Relaxed structures: Im-3m Ta(110) on P213 RhSi(110)

4 cells of Ta(110) on 1 of RhSi(110), with [1-10] along [001]; the film is strained by +0.4% and +0.4% in the plane and −0.4% along its normal. The learned potential PET-MAD placed the film on the substrate, for up to three pairs of terminations. DFT then relaxed up to 6 Å on each side of the interface, with the rest of the substrate held and the rest of the film rigid, and the same atoms of each slab alone.

The interface (Rh16Si16Ta20), relaxed in r2SCAN+rVV10:
52
Lattice="4.6776 0 0 0 6.6151 0 0 0 38.4" pbc="T T F"
Si 2.807 6.529 7.555
Rh 0.487 5.916 8.082
Si 1.812 3.903 8.167
Rh 4.106 3.37 8.77
Rh 1.847 1.649 8.953
Si 4.237 1.096 9.49
Rh 2.77 5.67 9.774
Si 0.398 4.977 10.294
Si 2.746 3.285 10.711
Si 1.883 0.624 11.323
Rh 0.469 2.641 11.332
Rh 4.216 6.609 11.981
Rh 1.875 4.952 12.353
Rh 2.792 2.294 12.958
Si 4.247 4.352 12.958
Si 0.43 1.654 13.567
Si 2.769 0 14.003
Si 1.908 3.916 14.612
Rh 0.453 5.975 14.612
Rh 4.221 3.314 15.249
Rh 1.884 1.661 15.613
Si 4.243 1.056 16.24
Rh 2.79 5.602 16.262
Si 0.45 4.956 16.881
Si 2.757 3.358 17.312
Si 1.968 0.619 17.906
Rh 0.468 2.638 17.884
Rh 4.184 6.564 18.526
Rh 1.833 5.042 18.953
Rh 2.869 2.419 19.586
Si 4.284 4.386 19.583
Si 0.624 1.318 19.928
Ta 0.326 5.961 21.64
Ta 2.701 0.979 21.735
Ta 2.64 4.371 21.713
Ta 0.338 2.802 21.855
Ta 0.318 1.038 24.02
Ta 2.664 2.693 24.029
Ta 0.326 4.369 24.034
Ta 2.659 6.017 24.023
Ta 2.664 1.048 26.323
Ta 0.325 2.702 26.323
Ta 2.664 4.356 26.323
Ta 0.325 6.01 26.323
Ta 0.327 1.048 28.679
Ta 2.666 2.701 28.679
Ta 0.327 4.355 28.679
Ta 2.666 6.009 28.679
Ta 2.671 1.046 30.874
Ta 0.333 2.7 30.874
Ta 2.671 4.354 30.874
Ta 0.333 6.007 30.874

The strained slab of Im-3m Ta(110) alone (Ta20), relaxed in r2SCAN+rVV10:
20
Lattice="4.6776 0 0 0 6.6151 0 0 0 22.4" pbc="T T F"
Ta 2.673 1.074 6.674
Ta 0.334 2.728 6.674
Ta 2.673 4.382 6.674
Ta 0.334 6.036 6.674
Ta 0.335 1.074 8.894
Ta 2.674 2.728 8.893
Ta 0.335 4.382 8.893
Ta 2.674 6.036 8.894
Ta 2.673 1.074 11.201
Ta 0.334 2.728 11.201
Ta 2.673 4.382 11.201
Ta 0.334 6.035 11.201
Ta 0.336 1.073 13.557
Ta 2.675 2.727 13.557
Ta 0.336 4.381 13.557
Ta 2.675 6.035 13.557
Ta 2.68 1.072 15.752
Ta 0.342 2.725 15.752
Ta 2.68 4.379 15.752
Ta 0.342 6.033 15.752
